Relaxed structures from a DFT study of CH2CH(CH)O adsorbed on Mo(321)

They can include metastable forms and reference structures, such as a clean host or a free molecule. Learned potentials proposed many of the starting structures, and made any amorphous part.

A slab (C3H4Mo66O), relaxed in rev-vdW-DF2 with the first 30 atoms held:
74
Lattice="9.9571 0 0 -1.9914 11.1768 0 0 0 25" pbc="T T F"
Mo 0 0 6
Mo 7.966 1.863 6
Mo 5.974 3.726 6
Mo 3.983 5.588 6
Mo 1.991 7.451 6
Mo 0 9.314 6
Mo 2.987 0.532 6.841
Mo 0.996 2.395 6.841
Mo 8.961 4.258 6.841
Mo 6.97 6.121 6.841
Mo 4.978 7.983 6.841
Mo 2.987 9.846 6.841
Mo 5.974 1.065 7.683
Mo 3.983 2.927 7.683
Mo 1.991 4.79 7.683
Mo 0 6.653 7.683
Mo 7.966 8.516 7.683
Mo 5.974 10.379 7.683
Mo 8.961 1.597 8.525
Mo 6.97 3.46 8.525
Mo 4.978 5.322 8.525
Mo 2.987 7.185 8.525
Mo 0.996 9.048 8.525
Mo -0.996 10.911 8.525
Mo 3.983 0.266 9.366
Mo 1.991 2.129 9.366
Mo 0 3.992 9.366
Mo 7.966 5.854 9.366
Mo 5.974 7.717 9.366
Mo 3.983 9.58 9.366
Mo 6.988 0.803 10.207
Mo 4.994 2.656 10.216
Mo 3.003 4.524 10.212
Mo 1.011 6.382 10.225
Mo -0.984 8.241 10.183
Mo 6.988 10.111 10.221
Mo 0.039 1.306 11.07
Mo 8.003 3.174 11.073
Mo 6.014 5.036 11.062
Mo 4.015 6.908 11.08
Mo 2.03 8.752 11.088
Mo 0.03 10.61 11.072
Mo 3.019 1.843 11.904
Mo 1.029 3.7 11.907
Mo -0.972 5.575 11.903
Mo 6.995 7.45 11.871
Mo 5.037 9.312 11.88
Mo 3.019 11.138 11.915
Mo 0.003 7.976 12.748
Mo 7.98 0.53 12.772
Mo 5.995 2.38 12.753
Mo 4.022 4.241 12.77
Mo 2.038 6.037 12.817
Mo 7.982 9.827 12.755
Mo 0.973 1.079 13.498
Mo 8.917 2.954 13.494
Mo 6.958 4.833 13.477
Mo 5.01 6.7 13.454
Mo 2.941 8.555 13.561
Mo 0.958 10.447 13.55
Mo 3.973 1.595 14.233
Mo 1.962 3.39 14.228
Mo 5.964 9.024 14.206
Mo 3.952 10.909 14.221
Mo -0.049 5.291 14.275
Mo 7.945 7.198 14.317
C 1.016 8.493 14.672
H 2.75 6.523 14.965
H 0.61 9.432 15.224
C 1.739 6.181 15.329
O -0.521 6.799 15.702
C 0.864 7.381 15.704
H 1.984 5.535 16.195
H 1.018 7.748 16.736

A slab (C3H4Mo66O), relaxed in rev-vdW-DF2 with the first 30 atoms held:
74
Lattice="9.9571 0 0 -1.9914 11.1768 0 0 0 25" pbc="T T F"
Mo 0 0 6
Mo 7.966 1.863 6
Mo 5.974 3.726 6
Mo 3.983 5.588 6
Mo 1.991 7.451 6
Mo 0 9.314 6
Mo 2.987 0.532 6.841
Mo 0.996 2.395 6.841
Mo 8.961 4.258 6.841
Mo 6.97 6.121 6.841
Mo 4.978 7.983 6.841
Mo 2.987 9.846 6.841
Mo 5.974 1.065 7.683
Mo 3.983 2.927 7.683
Mo 1.991 4.79 7.683
Mo 0 6.653 7.683
Mo 7.966 8.516 7.683
Mo 5.974 10.379 7.683
Mo 8.961 1.597 8.525
Mo 6.97 3.46 8.525
Mo 4.978 5.322 8.525
Mo 2.987 7.185 8.525
Mo 0.996 9.048 8.525
Mo -0.996 10.911 8.525
Mo 3.983 0.266 9.366
Mo 1.991 2.129 9.366
Mo 0 3.992 9.366
Mo 7.966 5.854 9.366
Mo 5.974 7.717 9.366
Mo 3.983 9.58 9.366
Mo 6.981 0.793 10.2
Mo 4.989 2.658 10.193
Mo 3.006 4.519 10.219
Mo 1.018 6.384 10.215
Mo -0.976 8.239 10.212
Mo 6.989 10.106 10.198
Mo 0.038 1.315 11.071
Mo 8.001 3.159 11.086
Mo 6.013 5.031 11.081
Mo 4.023 6.897 11.069
Mo 2.036 8.759 11.076
Mo 0.044 10.62 11.064
Mo 5.022 0.001 11.907
Mo 3.007 1.848 11.883
Mo 1.029 3.713 11.903
Mo -0.962 5.538 11.922
Mo 7.011 7.445 11.886
Mo 5.016 9.282 11.906
Mo 5.956 2.382 12.726
Mo 8.008 0.478 12.752
Mo 3.978 4.242 12.756
Mo 2.012 6.116 12.786
Mo 0.03 7.955 12.756
Mo 8.017 9.822 12.763
Mo 1.016 1.077 13.478
Mo 6.928 4.929 13.549
Mo 4.963 6.666 13.497
Mo 2.957 8.575 13.492
Mo 1.005 10.398 13.498
Mo 8.901 2.82 13.599
Mo 1.958 3.429 14.217
Mo 0.003 5.288 14.217
Mo 7.96 7.173 14.227
Mo 5.969 8.989 14.218
Mo 3.951 1.54 14.291
Mo 4.031 10.998 14.273
O 6.962 3.087 14.551
C 8.034 1.049 14.902
H 8.72 0.55 15.605
C 7.09 2.048 15.588
C 5.708 1.458 15.871
H 5.004 2.278 16.178
H 7.55 2.545 16.466
H 5.756 0.784 16.748

A slab (C3H4Mo66O), relaxed in rev-vdW-DF2 with the first 30 atoms held:
74
Lattice="9.9571 0 0 -1.9914 11.1768 0 0 0 25" pbc="T T F"
Mo 0 0 6
Mo 7.966 1.863 6
Mo 5.974 3.726 6
Mo 3.983 5.588 6
Mo 1.991 7.451 6
Mo 0 9.314 6
Mo 2.987 0.532 6.841
Mo 0.996 2.395 6.841
Mo 8.961 4.258 6.841
Mo 6.97 6.121 6.841
Mo 4.978 7.983 6.841
Mo 2.987 9.846 6.841
Mo 5.974 1.065 7.683
Mo 3.983 2.927 7.683
Mo 1.991 4.79 7.683
Mo 0 6.653 7.683
Mo 7.966 8.516 7.683
Mo 5.974 10.379 7.683
Mo 8.961 1.597 8.525
Mo 6.97 3.46 8.525
Mo 4.978 5.322 8.525
Mo 2.987 7.185 8.525
Mo 0.996 9.048 8.525
Mo -0.996 10.911 8.525
Mo 3.983 0.266 9.366
Mo 1.991 2.129 9.366
Mo 0 3.992 9.366
Mo 7.966 5.854 9.366
Mo 5.974 7.717 9.366
Mo 3.983 9.58 9.366
Mo 6.989 0.796 10.211
Mo 4.999 2.654 10.214
Mo 3.006 4.529 10.209
Mo 1.008 6.381 10.21
Mo -0.987 8.237 10.183
Mo 6.983 10.108 10.222
Mo 0.036 1.31 11.062
Mo 8.005 3.173 11.07
Mo 6.024 5.035 11.067
Mo 4.018 6.911 11.091
Mo 2.031 8.743 11.096
Mo 0.03 10.621 11.057
Mo 3.034 1.865 11.887
Mo 1.041 3.694 11.885
Mo -0.954 5.571 11.916
Mo 7.003 7.444 11.883
Mo 5.014 9.295 11.911
Mo 3.021 11.128 11.917
Mo -0.018 7.999 12.727
Mo 7.964 9.831 12.746
Mo 7.979 0.521 12.777
Mo 6.005 2.376 12.756
Mo 4.028 4.258 12.77
Mo 2.037 6.074 12.83
Mo 0.961 1.103 13.487
Mo 8.932 2.946 13.492
Mo 7.002 4.825 13.487
Mo 5.051 6.667 13.457
Mo 0.949 10.502 13.508
Mo 2.887 8.51 13.659
Mo 3.988 1.607 14.222
Mo 1.962 3.384 14.219
Mo 5.973 9.018 14.219
Mo 3.95 10.901 14.223
Mo 0.036 5.269 14.264
Mo 7.982 7.203 14.315
C 0.852 8.675 14.651
C 2.067 6.689 15.121
H 0.392 9.586 15.194
H 3.034 7.299 15.322
C 0.905 7.541 15.644
O -0.354 6.763 15.665
H 2.333 5.841 15.783
H 1.057 7.888 16.684

A slab (C3H4Mo66O), relaxed in rev-vdW-DF2 with the first 30 atoms held:
74
Lattice="9.9571 0 0 -1.9914 11.1768 0 0 0 25" pbc="T T F"
Mo 0 0 6
Mo 7.966 1.863 6
Mo 5.974 3.726 6
Mo 3.983 5.588 6
Mo 1.991 7.451 6
Mo 0 9.314 6
Mo 2.987 0.532 6.841
Mo 0.996 2.395 6.841
Mo 8.961 4.258 6.841
Mo 6.97 6.121 6.841
Mo 4.978 7.983 6.841
Mo 2.987 9.846 6.841
Mo 5.974 1.065 7.683
Mo 3.983 2.927 7.683
Mo 1.991 4.79 7.683
Mo 0 6.653 7.683
Mo 7.966 8.516 7.683
Mo 5.974 10.379 7.683
Mo 8.961 1.597 8.525
Mo 6.97 3.46 8.525
Mo 4.978 5.322 8.525
Mo 2.987 7.185 8.525
Mo 0.996 9.048 8.525
Mo -0.996 10.911 8.525
Mo 3.983 0.266 9.366
Mo 1.991 2.129 9.366
Mo 0 3.992 9.366
Mo 7.966 5.854 9.366
Mo 5.974 7.717 9.366
Mo 3.983 9.58 9.366
Mo 6.989 0.79 10.207
Mo 4.998 2.645 10.184
Mo 2.998 4.525 10.209
Mo 1.013 6.385 10.219
Mo -0.974 8.249 10.218
Mo 6.996 10.102 10.219
Mo 0.047 1.31 11.07
Mo 8.001 3.181 11.08
Mo 6.018 5.024 11.081
Mo 4.018 6.911 11.061
Mo 2.032 8.761 11.068
Mo 0.044 10.626 11.081
Mo 3.024 1.85 11.909
Mo 0.996 3.718 11.884
Mo -0.969 5.57 11.919
Mo 7.006 7.404 11.922
Mo 5.017 9.284 11.901
Mo 3.029 11.148 11.903
Mo 3.948 4.264 12.625
Mo 8.014 0.51 12.764
Mo 5.991 2.392 12.759
Mo 1.99 6.116 12.762
Mo 0.026 7.989 12.791
Mo 7.996 9.837 12.762
Mo 1.027 1.114 13.491
Mo 8.981 2.942 13.486
Mo 4.951 6.66 13.537
Mo 2.982 8.533 13.489
Mo 0.984 10.427 13.498
Mo 6.839 4.733 13.648
Mo -0.006 5.29 14.225
Mo 7.951 7.187 14.214
Mo 5.97 9.036 14.215
Mo 3.981 10.874 14.228
Mo 4.081 1.636 14.284
Mo 1.999 3.524 14.275
C 5.98 2.872 14.914
C 5.291 5.229 15.387
H 6.727 2.355 15.541
O 3.661 3.285 15.533
H 4.341 5.825 15.499
C 5.044 3.76 15.746
H 5.974 5.649 16.146
H 5.219 3.603 16.826

A slab (C3H4Mo66O), relaxed in rev-vdW-DF2 with the first 30 atoms held:
74
Lattice="9.9571 0 0 -1.9914 11.1768 0 0 0 25" pbc="T T F"
Mo 0 0 6
Mo 7.966 1.863 6
Mo 5.974 3.726 6
Mo 3.983 5.588 6
Mo 1.991 7.451 6
Mo 0 9.314 6
Mo 2.987 0.532 6.841
Mo 0.996 2.395 6.841
Mo 8.961 4.258 6.841
Mo 6.97 6.121 6.841
Mo 4.978 7.983 6.841
Mo 2.987 9.846 6.841
Mo 5.974 1.065 7.683
Mo 3.983 2.927 7.683
Mo 1.991 4.79 7.683
Mo 0 6.653 7.683
Mo 7.966 8.516 7.683
Mo 5.974 10.379 7.683
Mo 8.961 1.597 8.525
Mo 6.97 3.46 8.525
Mo 4.978 5.322 8.525
Mo 2.987 7.185 8.525
Mo 0.996 9.048 8.525
Mo -0.996 10.911 8.525
Mo 3.983 0.266 9.366
Mo 1.991 2.129 9.366
Mo 0 3.992 9.366
Mo 7.966 5.854 9.366
Mo 5.974 7.717 9.366
Mo 3.983 9.58 9.366
Mo 6.997 0.796 10.214
Mo 4.998 2.662 10.208
Mo 3 4.521 10.217
Mo 1.007 6.382 10.214
Mo -0.987 8.247 10.228
Mo 6.983 10.112 10.192
Mo 0.045 1.29 11.095
Mo 8.005 3.168 11.08
Mo 6.007 5.031 11.064
Mo 4.004 6.898 11.055
Mo 2.023 8.769 11.069
Mo 0.044 10.62 11.058
Mo 5.041 0.01 11.882
Mo 3.022 1.837 11.913
Mo 1.02 3.706 11.927
Mo -0.96 5.563 11.91
Mo 6.958 7.445 11.87
Mo 5.003 9.316 11.873
Mo 7.993 0.489 12.784
Mo 5.991 2.374 12.764
Mo 3.992 4.242 12.752
Mo 1.984 6.123 12.78
Mo 0.011 7.973 12.765
Mo 7.953 9.813 12.817
Mo 4.941 6.694 13.446
Mo 0.953 1.117 13.52
Mo 8.941 2.968 13.499
Mo 6.931 4.803 13.501
Mo 3.005 8.55 13.461
Mo 0.977 10.373 13.508
Mo 3.95 1.578 14.213
Mo 1.967 3.451 14.226
Mo 3.992 10.878 14.219
Mo -0.047 5.389 14.297
Mo 7.862 7.039 14.263
Mo 5.957 9.04 14.362
C -0.683 9.435 14.581
H -0.068 10.318 15.108
O 7.343 8.438 15.773
C -1.148 8.656 15.832
C -0.547 7.212 15.919
H 0.557 7.281 15.866
H -0.961 9.229 16.76
H -0.852 6.762 16.878
